Relaxed structures from a DFT study of Si on C's site at the intrinsic stacking fault on (111) in C (Fd-3m)

They can include metastable forms, forms that only their symmetry keeps from distorting, and reference structures, such as a clean host or a free molecule. Many lattices were held, and may come from another functional. Learned potentials proposed many of the starting structures, and made any amorphous part.

A periodic cell with the fault and a point defect at one site (263 C and 1 Si atoms), relaxed in r2SCAN:
264
Lattice="7.5537 -4.3611 0 0 8.7223 0 0 0 22.6721" pbc="T T T"
C 3.778 -2.181 1.511
C 6.296 -2.181 1.512
C 0.001 0 1.511
C 2.519 0 1.511
C 5.037 -0.001 1.511
C 1.26 2.18 1.511
C 3.778 2.18 1.512
C 6.296 2.18 1.511
C 0.001 4.36 1.511
C 2.519 4.361 1.511
C 5.037 4.361 1.511
C 1.26 6.541 1.512
C 5.036 -2.908 2.025
C 1.26 -0.727 2.024
C 3.777 -0.727 2.024
C 6.296 -0.727 2.024
C 0.001 1.453 2.024
C 2.519 1.453 2.024
C 5.037 1.453 2.025
C 1.26 3.634 2.024
C 3.778 3.634 2.024
C 6.296 3.634 2.024
C 0.001 5.814 2.024
C 2.519 5.814 2.024
C 5.036 -2.908 3.564
C 1.26 -0.727 3.564
C 3.777 -0.727 3.563
C 6.295 -0.727 3.564
C 0 1.453 3.564
C 2.519 1.453 3.564
C 5.037 1.453 3.564
C 1.26 3.633 3.563
C 3.778 3.634 3.564
C 6.296 3.634 3.563
C 0.001 5.814 3.564
C 2.519 5.814 3.564
C 6.295 -3.635 4.077
C 2.519 -1.455 4.077
C 5.035 -1.453 4.076
C 1.26 0.726 4.077
C 3.778 0.726 4.077
C 6.296 0.726 4.078
C 0 2.907 4.077
C 2.519 2.907 4.076
C 5.038 2.908 4.076
C 1.26 5.086 4.076
C 3.778 5.087 4.078
C 0.001 7.268 4.077
C 6.294 -3.634 5.616
C 5.034 -1.453 5.615
C 1.26 0.727 5.617
C 3.779 0.727 5.616
C 6.296 0.726 5.619
C -0.001 2.908 5.615
C 2.52 2.908 5.615
C 5.039 2.908 5.615
C 1.26 5.085 5.615
C 3.778 5.088 5.619
C 0.001 7.267 5.615
C 2.519 7.267 5.615
C 3.777 -2.181 6.131
C 6.291 -2.178 6.125
C 2.52 -0.001 6.128
C 5.036 0 6.131
C 1.26 2.182 6.128
C 3.782 2.183 6.125
C 6.296 2.18 6.131
C 0.001 4.36 6.131
C 2.519 4.36 6.131
C 5.037 4.361 6.132
C 7.553 4.36 6.128
C 1.26 6.536 6.125
C 6.288 -2.177 7.66
C 2.522 -0.002 7.665
C 5.036 0.001 7.674
C 1.26 2.184 7.665
C 3.785 2.185 7.66
C 6.297 2.18 7.674
C 0 4.36 7.674
C 2.519 4.36 7.674
C 5.037 4.362 7.674
C 7.551 4.359 7.665
C 1.26 6.533 7.66
C 3.776 6.541 7.674
C 5.034 -2.906 8.186
C 7.539 -2.899 8.164
C 3.777 -0.727 8.189
C 6.293 -0.726 8.186
C 2.534 1.462 8.164
C 5.039 1.455 8.186
C 1.26 3.634 8.189
C 3.78 3.635 8.186
C 6.296 3.634 8.189
C 0.001 5.812 8.186
C 2.518 5.812 8.186
C 1.26 7.977 8.164
C 5.034 -2.906 9.729
C 7.54 -2.899 9.688
C 3.778 -0.727 9.735
C 6.292 -0.726 9.729
C 2.533 1.462 9.688
C 5.039 1.455 9.729
C 1.26 3.634 9.735
C 3.781 3.635 9.729
C 6.296 3.634 9.735
C 0.001 5.811 9.729
C 2.518 5.811 9.729
C 1.26 7.979 9.688
C 1.26 0.727 10.082
C 6.29 -3.63 10.247
C 7.548 -1.451 10.247
C 3.783 0.731 10.247
C 6.296 0.727 10.249
C 2.526 2.91 10.247
C 3.778 5.088 10.249
C 0.002 7.261 10.247
C 2.518 7.261 10.247
C 5.034 -1.452 10.253
C 5.039 2.909 10.252
C 1.26 5.085 10.252
C 5.029 -1.45 11.822
C 7.52 -1.422 11.828
Si 1.26 0.727 11.824
C 3.823 0.741 11.828
C 6.296 0.727 11.82
C 2.553 2.939 11.828
C 5.044 2.911 11.822
C 7.545 2.861 11.828
C 1.26 5.08 11.822
C 3.778 5.088 11.82
C 6.251 5.102 11.828
C 2.529 7.222 11.828
C 3.778 -0.727 12.348
C 6.278 -0.703 12.342
C 7.542 1.426 12.342
C 5.067 1.456 12.342
C 1.26 3.635 12.348
C 6.295 3.634 12.348
C 3.795 3.658 12.342
C 2.531 5.787 12.342
C 5.007 5.817 12.342
C 7.404 -2.821 12.407
C 2.669 1.54 12.406
C 1.26 7.822 12.407
C 7.522 -2.889 13.939
C 3.776 -0.725 13.916
C 6.29 -0.72 13.914
C 7.551 1.445 13.914
C 2.551 1.473 13.939
C 5.046 1.455 13.914
C 1.26 3.632 13.916
C 3.784 3.641 13.914
C 6.298 3.636 13.916
C 2.522 5.806 13.914
C 5.028 5.816 13.914
C 1.26 7.958 13.939
C 5.034 -1.452 14.432
C 7.548 -1.444 14.445
C 1.26 0.727 14.429
C 3.789 0.728 14.445
C 6.296 0.727 14.436
C 2.526 2.917 14.445
C 5.04 2.909 14.432
C 7.551 2.897 14.445
C 1.26 5.085 14.432
C 3.778 5.088 14.436
C 6.285 5.089 14.445
C 2.524 7.258 14.445
C 5.037 -1.453 15.974
C 1.26 0.727 15.97
C 3.784 0.726 15.979
C 6.296 0.727 15.976
C 0 2.913 15.979
C 2.521 2.913 15.978
C 5.038 2.908 15.974
C 7.551 2.903 15.979
C 1.26 5.088 15.974
C 3.778 5.088 15.976
C 6.29 5.087 15.979
C 2.523 7.264 15.979
C 3.78 -2.182 16.491
C 6.295 -2.18 16.489
C 2.521 -0.001 16.487
C 5.039 -0.001 16.491
C 1.26 2.183 16.486
C 3.78 2.181 16.489
C 6.295 2.179 16.491
C 0.001 4.363 16.491
C 2.519 4.363 16.491
C 5.035 4.36 16.491
C 1.26 6.54 16.489
C 0 8.721 16.486
C 3.779 -2.181 18.029
C 6.296 -2.18 18.028
C 0.001 0 18.027
C 2.519 0 18.027
C 5.038 -0.001 18.029
C 1.261 2.181 18.027
C 3.779 2.181 18.028
C 6.295 2.18 18.029
C 0.001 4.362 18.03
C 2.519 4.362 18.029
C 5.036 4.36 18.03
C 1.26 6.541 18.028
C 5.038 -2.908 18.542
C 1.26 -0.727 18.54
C 3.779 -0.727 18.541
C 6.297 -0.727 18.542
C 0.002 1.454 18.54
C 2.52 1.454 18.54
C 5.037 1.453 18.542
C 1.26 3.635 18.541
C 3.778 3.634 18.542
C 6.296 3.634 18.541
C 0.001 5.815 18.542
C 2.52 5.815 18.542
C 5.037 -2.908 20.081
C 1.261 -0.727 20.079
C 3.778 -0.727 20.08
C 6.297 -0.727 20.081
C 0.002 1.453 20.079
C 2.519 1.453 20.08
C 5.037 1.453 20.081
C 1.26 3.634 20.08
C 3.778 3.634 20.081
C 6.296 3.634 20.08
C 0.002 5.815 20.081
C 2.52 5.815 20.081
C 6.297 -3.635 20.593
C 2.519 -1.454 20.593
C 5.037 -1.454 20.593
C 1.261 0.727 20.592
C 3.778 0.727 20.593
C 6.296 0.727 20.593
C 0.002 2.907 20.593
C 2.519 2.907 20.593
C 5.037 2.907 20.593
C 1.261 5.088 20.593
C 3.778 5.088 20.593
C 0.002 7.269 20.593
C 6.296 -3.635 22.132
C 2.519 -1.454 22.132
C 5.037 -1.454 22.132
C 1.26 0.726 22.131
C 3.778 0.726 22.132
C 6.296 0.726 22.132
C 0.001 2.907 22.132
C 2.519 2.907 22.132
C 5.037 2.907 22.132
C 1.26 5.088 22.132
C 3.778 5.088 22.132
C 0.001 7.268 22.132
C 3.778 -2.181 22.644
C 6.296 -2.181 22.644
C 0.001 0 22.644
C 2.519 0 22.644
C 5.037 0 22.645
C 1.26 2.18 22.644
C 3.778 2.18 22.645
C 6.296 2.18 22.644
C 0.001 4.361 22.644
C 2.519 4.361 22.644
C 5.037 4.361 22.644
C 1.26 6.541 22.644

A periodic cell with the fault and a point defect at one site (263 C and 1 Si atoms), relaxed in r2SCAN:
264
Lattice="7.5537 -4.3611 0 0 8.7223 0 0 0 22.6721" pbc="T T T"
C 3.777 -2.18 1.509
C 6.296 -2.181 1.51
C 0.001 0 1.509
C 2.518 0 1.509
C 5.036 0 1.509
C 1.26 2.18 1.509
C 3.777 2.181 1.51
C 6.296 2.181 1.51
C 0.001 4.361 1.509
C 2.519 4.361 1.509
C 5.037 4.361 1.509
C 1.26 6.542 1.51
C 5.036 -2.907 2.022
C 1.26 -0.727 2.023
C 3.777 -0.726 2.022
C 6.295 -0.727 2.022
C 0.001 1.454 2.023
C 2.518 1.454 2.023
C 5.037 1.454 2.022
C 1.26 3.634 2.022
C 3.778 3.634 2.022
C 6.296 3.635 2.022
C 0.001 5.815 2.022
C 2.519 5.815 2.022
C 5.036 -2.907 3.561
C 1.26 -0.727 3.563
C 3.777 -0.727 3.56
C 6.295 -0.727 3.561
C 0.001 1.454 3.563
C 2.519 1.454 3.563
C 5.037 1.454 3.562
C 1.26 3.633 3.56
C 3.778 3.634 3.562
C 6.296 3.635 3.56
C 0.001 5.814 3.562
C 2.519 5.814 3.562
C 6.295 -3.634 4.074
C 2.519 -1.454 4.074
C 5.034 -1.452 4.072
C 1.26 0.727 4.077
C 3.778 0.727 4.074
C 6.295 0.727 4.075
C 0.001 2.908 4.074
C 2.519 2.907 4.074
C 5.039 2.909 4.072
C 1.26 5.085 4.072
C 3.778 5.088 4.075
C 0.001 7.268 4.074
C 6.294 -3.633 5.613
C 5.032 -1.451 5.609
C 7.552 -1.453 5.613
C 1.26 0.727 5.619
C 3.779 0.728 5.613
C 6.296 0.727 5.616
C 2.521 2.908 5.613
C 5.041 2.91 5.609
C 1.26 5.082 5.609
C 3.778 5.088 5.616
C 0.001 7.266 5.613
C 2.518 7.266 5.613
C 3.776 -2.18 6.128
C 6.286 -2.175 6.118
C 2.52 -0.001 6.13
C 5.036 0.001 6.128
C 1.26 2.182 6.13
C 3.787 2.186 6.118
C 6.297 2.181 6.128
C 0 4.359 6.129
C 2.519 4.359 6.128
C 5.038 4.362 6.128
C 1.26 6.53 6.118
C -0.001 8.721 6.13
C 6.28 -2.171 7.647
C 3.794 2.19 7.647
C 1.26 6.523 7.647
C 2.524 -0.003 7.67
C 5.036 0.003 7.671
C 7.552 -0.002 7.671
C 1.26 2.187 7.67
C 6.298 2.179 7.671
C 2.521 4.359 7.671
C 5.037 4.364 7.671
C 7.549 4.358 7.67
C 3.775 6.54 7.671
C 5.03 -2.905 8.184
C 7.523 -2.889 8.16
C 3.779 -0.728 8.189
C 6.29 -0.722 8.184
C 2.551 1.472 8.16
C 5.044 1.456 8.184
C 1.26 3.636 8.189
C 3.784 3.639 8.184
C 6.294 3.633 8.189
C 0 5.807 8.184
C 2.52 5.807 8.184
C 1.26 7.958 8.16
C 7.409 -2.824 9.675
C 3.779 -0.728 9.733
C 6.278 -0.705 9.735
C 7.544 1.428 9.735
C 2.664 1.537 9.675
C 5.064 1.458 9.735
C 1.26 3.636 9.733
C 6.294 3.634 9.732
C 3.795 3.656 9.735
C 2.529 5.789 9.735
C 5.009 5.819 9.735
C 1.26 7.828 9.675
C 7.52 -1.423 10.248
C 3.821 0.741 10.248
C 2.553 2.938 10.248
C 7.545 2.862 10.248
C 6.252 5.102 10.248
C 2.528 7.224 10.248
C 5.03 -1.45 10.255
Si 1.26 0.727 10.259
C 6.296 0.727 10.252
C 5.044 2.912 10.255
C 1.26 5.08 10.255
C 3.778 5.088 10.252
C 6.29 -3.63 11.829
C 5.035 -1.453 11.824
C 7.548 -1.451 11.829
C 3.783 0.731 11.829
C 6.295 0.727 11.824
C 2.525 2.91 11.83
C 5.038 2.908 11.824
C 1.26 5.086 11.824
C 3.778 5.088 11.824
C 0.002 7.262 11.829
C 2.518 7.262 11.829
C 1.26 0.727 11.992
C 5.034 -2.906 12.35
C 3.778 -0.727 12.346
C 6.293 -0.725 12.35
C 5.039 1.455 12.35
C 1.26 3.635 12.346
C 3.78 3.636 12.35
C 6.295 3.634 12.346
C 0 5.812 12.35
C 2.519 5.812 12.35
C 7.542 -2.9 12.392
C 2.531 1.461 12.393
C 1.26 7.98 12.392
C 5.033 -2.906 13.916
C 7.54 -2.899 13.941
C 3.776 -0.726 13.915
C 6.293 -0.725 13.916
C 2.532 1.462 13.942
C 5.039 1.455 13.916
C 1.259 3.632 13.916
C 3.78 3.636 13.916
C 6.297 3.635 13.915
C 0 5.812 13.916
C 2.519 5.812 13.916
C 1.259 7.979 13.942
C 5.034 -1.453 14.433
C 7.551 -1.449 14.442
C 1.259 0.727 14.449
C 3.783 0.727 14.442
C 6.295 0.727 14.434
C 2.522 2.912 14.442
C 5.038 2.909 14.433
C 7.552 2.903 14.442
C 1.26 5.086 14.433
C 3.778 5.088 14.434
C 6.29 5.089 14.442
C 2.521 7.263 14.442
C 2.521 -1.456 15.978
C 5.036 -1.453 15.974
C 1.259 0.727 15.98
C 3.781 0.726 15.978
C 6.295 0.727 15.974
C 0 2.911 15.978
C 2.519 2.911 15.978
C 5.036 2.908 15.974
C 7.551 2.905 15.978
C 1.259 5.088 15.974
C 3.777 5.088 15.974
C 6.292 5.087 15.978
C 3.778 -2.181 16.489
C 6.294 -2.18 16.488
C 2.52 -0.001 16.49
C 5.037 -0.001 16.489
C 1.259 2.182 16.49
C 3.778 2.181 16.489
C 6.294 2.18 16.489
C 0 4.363 16.489
C 2.518 4.363 16.49
C 5.035 4.361 16.489
C 7.553 4.36 16.49
C 1.259 6.541 16.489
C 3.778 -2.181 18.028
C 6.295 -2.18 18.027
C 0 0 18.028
C 2.519 0 18.028
C 5.037 0 18.028
C 1.259 2.182 18.028
C 3.778 2.181 18.028
C 6.294 2.18 18.028
C 0 4.362 18.028
C 2.518 4.362 18.028
C 5.035 4.361 18.028
C 1.259 6.542 18.028
C 5.036 -2.908 18.541
C 1.259 -0.727 18.54
C 3.778 -0.727 18.541
C 6.296 -0.727 18.541
C 0 1.454 18.54
C 2.518 1.454 18.54
C 5.036 1.454 18.541
C 1.259 3.635 18.541
C 3.777 3.635 18.541
C 6.295 3.634 18.541
C 0 5.815 18.541
C 2.519 5.815 18.541
C 5.037 -2.907 20.079
C 1.259 -0.727 20.079
C 3.778 -0.727 20.079
C 6.295 -0.727 20.079
C 0 1.454 20.079
C 2.518 1.454 20.079
C 5.036 1.454 20.079
C 1.259 3.635 20.079
C 3.777 3.634 20.079
C 6.295 3.634 20.079
C 0.001 5.815 20.079
C 2.519 5.815 20.079
C 6.295 -3.634 20.591
C 2.518 -1.454 20.591
C 5.037 -1.454 20.592
C 1.259 0.727 20.591
C 3.777 0.727 20.591
C 6.295 0.727 20.592
C 0.001 2.908 20.592
C 2.518 2.908 20.591
C 5.036 2.907 20.592
C 1.26 5.088 20.592
C 3.777 5.088 20.592
C 0 7.269 20.592
C 6.295 -3.634 22.13
C 2.518 -1.454 22.13
C 5.037 -1.454 22.13
C 1.259 0.727 22.13
C 3.777 0.727 22.13
C 6.295 0.727 22.13
C 0.001 2.907 22.13
C 2.518 2.907 22.13
C 5.036 2.907 22.13
C 1.26 5.088 22.13
C 3.778 5.088 22.13
C 0.001 7.268 22.13
C 3.777 -2.181 22.643
C 6.295 -2.181 22.643
C 0.001 0 22.643
C 2.518 0 22.643
C 5.036 0 22.643
C 1.259 2.18 22.643
C 3.777 2.18 22.643
C 6.295 2.181 22.643
C 0.001 4.361 22.643
C 2.519 4.361 22.643
C 5.036 4.361 22.643
C 1.26 6.542 22.643

A periodic cell with the fault and a point defect at one site (263 C and 1 Si atoms), relaxed in r2SCAN:
264
Lattice="7.5537 -4.3611 0 0 8.7223 0 0 0 22.6721" pbc="T T T"
C 3.777 -2.181 1.508
C 6.295 -2.18 1.508
C 0.001 0 1.507
C 2.518 0 1.508
C 5.036 0 1.507
C 1.259 2.181 1.508
C 3.777 2.181 1.508
C 6.295 2.181 1.508
C 0 4.361 1.508
C 2.518 4.361 1.507
C 5.036 4.361 1.508
C 1.259 6.541 1.508
C 5.036 -2.908 2.021
C 1.259 -0.728 2.02
C 3.777 -0.728 2.02
C 6.294 -0.726 2.02
C 0 1.454 2.02
C 2.518 1.454 2.021
C 5.037 1.454 2.02
C 1.259 3.635 2.02
C 3.777 3.635 2.02
C 6.296 3.635 2.02
C 0 5.815 2.021
C 2.518 5.813 2.02
C 5.036 -2.908 3.562
C 7.553 -2.907 3.559
C 3.777 -0.729 3.559
C 6.293 -0.726 3.558
C 2.518 1.453 3.561
C 5.037 1.454 3.559
C 1.258 3.635 3.559
C 3.778 3.635 3.559
C 6.297 3.635 3.558
C 0 5.814 3.562
C 2.518 5.812 3.558
C 1.259 7.994 3.559
C 6.295 -3.634 4.075
C 5.036 -1.454 4.075
C 7.549 -1.451 4.069
C 1.258 0.726 4.072
C 3.779 0.726 4.072
C 6.295 0.727 4.075
C 2.518 2.909 4.072
C 5.041 2.91 4.069
C 1.259 5.087 4.075
C 3.777 5.087 4.075
C 0.001 7.268 4.075
C 2.518 7.263 4.069
C 6.295 -3.634 5.617
C 5.036 -1.455 5.617
C 7.547 -1.45 5.604
C 1.256 0.724 5.61
C 3.781 0.724 5.61
C 6.296 0.727 5.617
C 2.518 2.911 5.61
C 5.043 2.911 5.604
C 1.259 5.088 5.617
C 3.778 5.087 5.617
C 0.001 7.268 5.617
C 2.518 7.26 5.604
C 6.294 -2.18 6.13
C 2.518 -0.019 6.108
C 5.038 -0.001 6.131
C 7.553 0.001 6.129
C 1.243 2.19 6.108
C 3.794 2.19 6.108
C 6.297 2.181 6.129
C 2.518 4.363 6.131
C 5.038 4.362 6.13
C 7.552 4.36 6.131
C 1.259 6.54 6.129
C 3.777 6.54 6.129
C 2.518 -0.016 7.634
C 1.246 2.188 7.635
C 3.791 2.188 7.635
C 3.779 -2.181 7.675
C 6.294 -2.182 7.675
C 5.04 -0.003 7.676
C 6.296 2.179 7.675
C 0.001 4.362 7.675
C 2.518 4.365 7.676
C 5.036 4.362 7.675
C 7.55 4.359 7.676
C 1.258 6.541 7.675
C 2.518 1.453 8.021
C 5.036 -2.908 8.191
C 7.548 -2.912 8.189
C 3.784 -0.73 8.189
C 6.299 -0.73 8.193
C 5.042 1.45 8.189
C 1.26 3.641 8.189
C 3.777 3.641 8.189
C 6.291 3.632 8.194
C 0.001 5.814 8.191
C 2.519 5.819 8.193
C 1.253 7.992 8.189
C 5.036 -2.908 9.738
C 7.51 -2.919 9.746
C 3.81 -0.76 9.746
C 6.302 -0.731 9.74
C 5.081 1.442 9.746
C 6.289 3.63 9.74
C 1.247 3.678 9.746
C 3.79 3.678 9.747
C 0.001 5.814 9.738
C 2.519 5.822 9.74
C 1.228 7.962 9.747
Si 2.519 1.454 9.75
C 5.053 -1.478 10.256
C 1.109 0.639 10.323
C 3.928 0.64 10.323
C 6.325 0.724 10.256
C -0.001 2.908 10.265
C 5.038 2.908 10.265
C 7.538 2.883 10.256
C 2.518 3.081 10.323
C 1.247 5.114 10.256
C 3.79 5.114 10.256
C 6.266 5.086 10.256
C 2.519 7.267 10.265
C 2.518 -1.452 11.832
C 5.042 -1.461 11.829
C 6.304 0.726 11.829
C 0.002 2.906 11.832
C 5.034 2.906 11.832
C 7.549 2.9 11.829
C 1.256 5.096 11.829
C 3.781 5.096 11.829
C 6.286 5.087 11.829
C 1.226 0.708 11.854
C 3.81 0.708 11.854
C 2.518 2.946 11.854
C 2.519 1.454 12.349
C 5.036 -2.907 12.354
C 7.543 -2.909 12.364
C 3.784 -0.736 12.364
C 6.298 -0.729 12.35
C 5.048 1.452 12.364
C 1.255 3.645 12.364
C 3.782 3.645 12.364
C 6.293 3.633 12.351
C 0.001 5.815 12.354
C 2.518 5.818 12.351
C 1.253 7.986 12.364
C 5.036 -2.908 13.917
C 7.549 -2.906 13.921
C 3.779 -0.732 13.921
C 6.295 -0.727 13.916
C 2.519 1.454 13.914
C 5.041 1.455 13.921
C 1.256 3.638 13.921
C 3.781 3.638 13.921
C 6.296 3.635 13.916
C 0 5.815 13.917
C 2.518 5.814 13.916
C 1.258 7.99 13.921
C 6.294 -3.634 14.436
C 5.037 -1.455 14.436
C 7.552 -1.452 14.437
C 1.258 0.726 14.433
C 3.779 0.726 14.434
C 6.297 0.727 14.436
C 2.518 2.909 14.433
C 5.038 2.909 14.437
C 1.259 5.089 14.436
C 3.778 5.089 14.436
C 0 7.267 14.436
C 2.518 7.266 14.437
C 6.294 -3.634 15.974
C 2.518 -1.454 15.974
C 5.037 -1.454 15.973
C 1.259 0.727 15.972
C 3.777 0.727 15.972
C 6.296 0.727 15.973
C 0 2.908 15.974
C 2.518 2.908 15.972
C 5.037 2.908 15.974
C 1.259 5.089 15.973
C 3.777 5.089 15.973
C 0 7.268 15.973
C 3.777 -2.18 16.487
C 6.295 -2.18 16.487
C 0 0 16.486
C 2.518 0 16.485
C 5.036 0 16.486
C 1.259 2.181 16.485
C 3.777 2.181 16.485
C 6.295 2.181 16.487
C 0.001 4.362 16.487
C 2.518 4.362 16.485
C 5.036 4.362 16.487
C 1.259 6.542 16.487
C 3.777 -2.18 18.025
C 6.295 -2.18 18.025
C 0 0 18.025
C 2.518 0 18.024
C 5.036 0 18.025
C 1.259 2.181 18.024
C 3.777 2.181 18.024
C 6.295 2.181 18.025
C 0 4.362 18.025
C 2.518 4.361 18.025
C 5.036 4.362 18.025
C 1.259 6.542 18.025
C 5.036 -2.907 18.538
C 1.259 -0.726 18.538
C 3.777 -0.726 18.537
C 6.295 -0.726 18.538
C 0 1.454 18.537
C 2.518 1.454 18.537
C 5.036 1.454 18.537
C 1.259 3.635 18.537
C 3.777 3.635 18.537
C 6.295 3.635 18.538
C 0 5.815 18.538
C 2.518 5.815 18.538
C 5.036 -2.907 20.077
C 1.259 -0.726 20.076
C 3.777 -0.726 20.076
C 6.295 -0.726 20.076
C 0 1.454 20.076
C 2.518 1.454 20.076
C 5.036 1.454 20.076
C 1.259 3.635 20.076
C 3.777 3.635 20.076
C 6.295 3.635 20.076
C 0 5.815 20.077
C 2.518 5.815 20.076
C 6.295 -3.634 20.589
C 2.518 -1.453 20.589
C 5.036 -1.453 20.589
C 1.259 0.727 20.589
C 3.777 0.727 20.589
C 6.295 0.727 20.589
C 0 2.908 20.589
C 2.518 2.908 20.589
C 5.036 2.908 20.589
C 1.259 5.088 20.589
C 3.777 5.088 20.589
C 0 7.269 20.589
C 6.295 -3.634 22.128
C 2.518 -1.454 22.128
C 5.036 -1.453 22.128
C 1.259 0.727 22.128
C 3.777 0.727 22.128
C 6.295 0.727 22.128
C 0 2.908 22.128
C 2.518 2.908 22.128
C 5.036 2.908 22.128
C 1.259 5.088 22.128
C 3.777 5.088 22.128
C 0 7.269 22.128
C 3.777 -2.181 22.641
C 6.295 -2.18 22.641
C 0 0 22.64
C 2.518 0 22.641
C 5.036 0 22.64
C 1.259 2.181 22.641
C 3.777 2.181 22.641
C 6.295 2.181 22.641
C 0 4.361 22.641
C 2.518 4.361 22.64
C 5.036 4.362 22.641
C 1.259 6.542 22.641
